Relaxed structures: amorphous Ta54Ge46 oxide

A learned potential made each cell by melting and quenching, and DFT then relaxed it at 0 K.

A cell of the glass, with its volume free (Ge14O68Ta16), relaxed in r2SCAN+rVV10:
98
Lattice="11.1067 0 0 0 11.1067 0 0 0 11.1067" pbc="T T T"
O 5.759 1.404 0.058
Ta 3.249 9.754 0.17
O 8.898 7.948 0.269
O 4.854 4.641 0.477
Ta 9.822 2.429 0.567
Ta 2.114 6.922 0.647
O 0.401 3.694 0.746
O 2.771 2.63 0.79
O 1.716 8.733 0.857
Ta 6.946 0.253 1.023
O 8.43 1.261 1.377
O 3.613 6.687 1.726
Ge 8.549 8.248 1.939
O 3.636 10.439 1.902
O 0.843 6.421 1.968
O 9.161 3.648 2.105
O 7.592 9.735 2.071
O 11.008 1.646 2.28
Ta 1.612 3.03 2.296
Ta 4.538 5.04 2.338
O 7.5 6.978 2.502
O 5.006 3.141 2.628
O 10.152 8.505 2.645
O 2.795 4.477 2.795
O 6.135 0.484 2.917
Ge 10.962 7.082 3.263
O 2.535 1.806 3.355
O 0.406 4.008 3.505
Ge 3.977 9.763 3.506
O 5.699 5.674 3.627
O 9.602 6.047 3.717
Ta 9.676 4.062 3.822
O 2.769 8.568 3.849
O 5.572 9.17 3.752
Ge 10.347 0.979 3.85
Ta 4.868 1.796 3.876
O 8.967 11.031 3.928
Ta 7.234 10.197 4.145
Ta 7.376 6.661 4.428
O 7.997 8.542 4.436
O 3.87 0.09 4.526
O 0.672 0.472 4.731
O 9.63 2.363 4.687
O 7.813 4.63 4.725
O 0.664 7.173 4.789
O 6.399 2.273 4.86
O 3.851 2.5 5.316
Ge 2.207 7.788 5.324
Ta 2.293 1.341 5.411
O 5.999 7.193 5.643
Ge 6.758 3.676 5.811
O 3.218 6.425 5.789
O 6.715 10.756 5.888
O 8.529 6.767 6.047
O 10.412 4.542 6.091
O 1.331 2.718 6.252
O 5.395 4.558 6.452
Ge 4.821 6.225 6.484
O 1.934 8.997 6.526
O 2.814 0.446 6.947
Ge 9.755 6.007 6.922
O 7.731 3.062 7.093
Ge 0.163 3.469 7.247
O 0.221 6.633 7.432
Ge 6.928 10.918 7.618
O 8.6 0.162 7.92
O 10.084 2.44 8.036
O 0.521 0.068 8.112
Ta 2.216 10.114 8.073
O 4.793 6.725 8.155
O 4.038 9.429 8.207
O 5.81 1.013 8.254
O 9.021 5.193 8.312
O 6.718 9.323 8.387
O 9.417 7.85 8.626
O 0.947 4.159 8.675
Ta 8.462 3.454 8.81
Ge 0.024 7.554 8.912
Ta 10.121 0.496 9.118
O 1.235 8.729 9.098
Ta 5.077 8.243 9.291
O 4.031 2.906 9.397
O 6.709 3.525 9.531
Ge 5.615 2.144 9.571
Ta 8.212 8.76 9.825
O 9.877 9.982 9.931
O 6.707 7.558 10.042
O 2.615 10.858 9.953
O 8.672 1.872 10.052
Ge 0.404 4.643 10.291
O 9.749 4.019 10.374
O 0.326 6.477 10.353
O 3.467 7.827 10.437
O 10.998 1.315 10.694
O 2.292 5.085 10.702
O 7.54 10.389 10.673
Ge 3.523 3.772 10.819
O 5.069 9.64 10.797

A cell of the glass, with its volume free (Ge14O68Ta16), relaxed in r2SCAN+rVV10:
98
Lattice="11.2634 0 0 0 11.2634 0 0 0 11.2634" pbc="T T T"
Ge 8.077 6.832 0.02
Ta 3.724 10.332 0.038
O 9.856 6.862 0.122
O 9.609 2.771 0.197
O 7.853 5.073 0.183
O 0.284 4.665 0.341
O 5.808 6.732 0.357
O 2.356 2.488 0.508
O 4.404 0.704 0.562
Ta 0.518 2.824 0.563
O 11.003 0.979 0.72
Ta 0.365 6.541 0.654
Ge 9.193 0.959 0.891
O 2.001 10.662 0.885
O 2.334 6.526 1.092
Ta 0.201 10.22 1.144
Ta 4.145 6.153 1.184
O 7.886 8.026 1.301
O 9.388 10.398 1.379
Ta 4.099 2.428 1.505
O 0.442 8.378 1.593
O 4.012 9.197 1.561
O 4.107 4.377 1.745
O 8.546 1.649 2.4
O 0.503 2.994 2.426
O 5.672 1.9 2.535
O 6.692 10.374 2.624
O 0.186 6.144 2.688
O 4.553 6.936 2.809
Ta 8.213 9.091 2.77
O 0.229 10.799 2.975
O 2.952 2.141 3.051
Ta 7.066 0.856 3.21
Ta 3.977 8.727 3.414
O 9.836 8.335 3.481
Ta 0.33 7.679 3.69
O 2.206 8.363 3.705
O 7.255 7.891 3.895
O 4.06 10.594 3.931
Ta 1.287 2.362 4.032
O 8.779 10.731 4.008
O 10.772 1.699 4.482
Ta 10.548 11.078 4.64
O 1.678 0.667 4.949
O 6.846 1.364 4.987
O 1.557 3.922 5.025
O 4.849 8.212 5.081
O 0.26 9.451 5.197
Ge 3.237 11.234 5.335
O 0.736 7.025 5.441
Ge 6.418 7.51 5.382
O 6.274 5.814 5.887
O 4.18 1.222 6.064
O 2.806 9.84 6.336
O 3.615 5.012 6.518
Ta 1.448 8.537 6.511
O 10.031 11.209 6.492
O 7.411 8.358 6.554
Ta 6.035 1.238 6.698
Ge 2.123 4.136 6.681
O 5.769 10.602 6.827
Ge 5.295 4.903 7.002
O 5.756 3.183 7.09
O 2.02 2.458 7.18
O 10.374 2.738 7.337
O 7.823 1.178 7.448
O 0.927 4.94 7.719
O 2.459 7.362 7.695
Ge 6.461 9.258 7.72
Ge 10.273 1.042 7.773
O 0.564 9.245 7.974
O 0.705 0.595 8.288
O 5.305 8.066 8.296
Ge 11.052 3.858 8.499
Ge 2.118 1.85 8.849
O 5.481 5.021 8.77
O 5.703 1.252 8.852
O 7.382 10.115 8.952
O 3.546 2.88 9.179
Ta 7.578 0.677 9.342
O 9.506 0.85 9.33
O 9.755 4.653 9.33
Ge 1.177 10.351 9.263
Ta 5.391 3.168 9.411
Ge 2.473 7.462 9.427
O 2.609 0.296 9.644
O 7.458 2.915 9.602
O 0.765 2.837 9.671
O 7.383 7.449 9.799
O 2.536 9.199 9.886
O 0.985 6.925 10.13
Ge 5.594 7.685 10.05
O 3.891 6.814 10.254
Ge 8.651 3.877 10.481
O 5.184 9.378 10.544
O 11.241 10.055 10.483
O 7.71 0.699 11.244
O 5.252 3.136 11.228

A cell of the glass, with its volume free (Ge14O68Ta16), relaxed in r2SCAN+rVV10:
98
Lattice="11.0926 0 0 0 11.0926 0 0 0 11.0926" pbc="T T T"
O 8.692 8.747 0.002
O 6.091 7.649 0.145
O 6.284 2.05 0.312
O 3.989 9.386 0.611
O 9.019 0.766 0.769
O 2.162 6.613 0.798
Ge 4.672 2.529 0.862
O 5.604 5.012 1.048
O 10.958 7.66 0.953
O 3.38 1.288 1.079
O 6.642 10.344 1.149
Ge 1.687 1.696 1.276
O 0.667 0.278 1.501
O 9.805 3.474 1.552
Ta 9.323 8.138 1.608
Ta 5.499 8.725 1.568
Ge 10.105 0.268 2.07
O 8.885 6.375 2.264
O 4.934 3.014 2.533
Ge 1.883 6.191 2.474
O 4.743 7.273 2.478
O 1.391 2.801 2.64
Ge 4.783 5.498 2.567
O 7.317 8.42 2.619
O 9.762 9.709 2.572
O 3.126 4.976 2.696
O 0.342 5.441 2.67
Ta 9.62 4.817 2.988
O 7.985 3.986 3.35
O 5.24 9.887 3.292
O 9.841 1.193 3.526
O 6.956 1.655 3.473
Ge 6.359 3.364 3.679
O 2.218 7.409 3.698
O 2.402 0.634 3.754
O 5.729 5.058 3.927
Ge 1.883 2.276 4.232
Ta 3.856 10.699 4.345
Ta 7.099 9.053 4.394
Ge 8.336 1.26 4.458
O 9.984 4.897 4.831
O 7.782 10.719 4.927
O 3.222 3.056 5.055
O 8.48 8.043 5.125
O 0.134 8.256 5.066
O 5.73 8.225 5.313
O 3.059 9.403 5.338
O 4.638 0.796 5.433
O 0.654 2.449 5.435
O 6.098 3.094 5.497
Ta 1.946 7.707 5.574
O 8.758 2.237 5.829
O 1.353 5.907 5.99
Ge 9.892 8.175 6.167
Ge 10.841 5.286 6.286
Ta 4.539 2.716 6.357
O 3.575 7.18 6.591
O 9.928 6.615 7.001
O 1.458 0.529 7.156
Ge 0.811 2.258 7.22
Ta 5.152 7.929 7.18
O 5.967 9.807 7.229
O 1.423 8.694 7.261
O 9.784 9.49 7.298
O 10.774 3.908 7.358
O 6.188 6.42 7.431
O 4.364 4.198 7.534
O 8.232 4.592 7.544
Ta 8.913 2.785 7.671
O 4.73 1.471 7.814
O 10.417 1.631 7.969
O 7.403 1.662 8.035
O 2.131 3.019 8.132
Ta 6.114 0.276 8.237
Ge 7.696 6.068 8.294
Ta 1.235 10.196 8.331
O 8.097 7.778 8.484
O 4.57 8.44 8.946
Ta 3.262 4.35 9.097
Ta 9.291 9.126 9.205
O 2.853 10.689 9.245
O 1.87 5.619 9.264
O 7.959 10.655 9.434
O 10.56 7.706 9.489
O 10.848 10.314 9.5
O 9.06 3.009 9.702
O 4.474 5.77 9.676
O 7.342 5.509 9.937
O 1.916 8.455 9.908
O 5.572 0.016 9.964
Ge 3.493 9.256 10.04
Ta 0.904 6.87 10.444
O 3.831 3.359 10.617
O 10.804 5.239 10.649
Ge 5.847 5.981 10.705
Ta 10.386 3.488 10.902
O 0.928 2.512 10.981
Ta 7.276 0.452 11.081
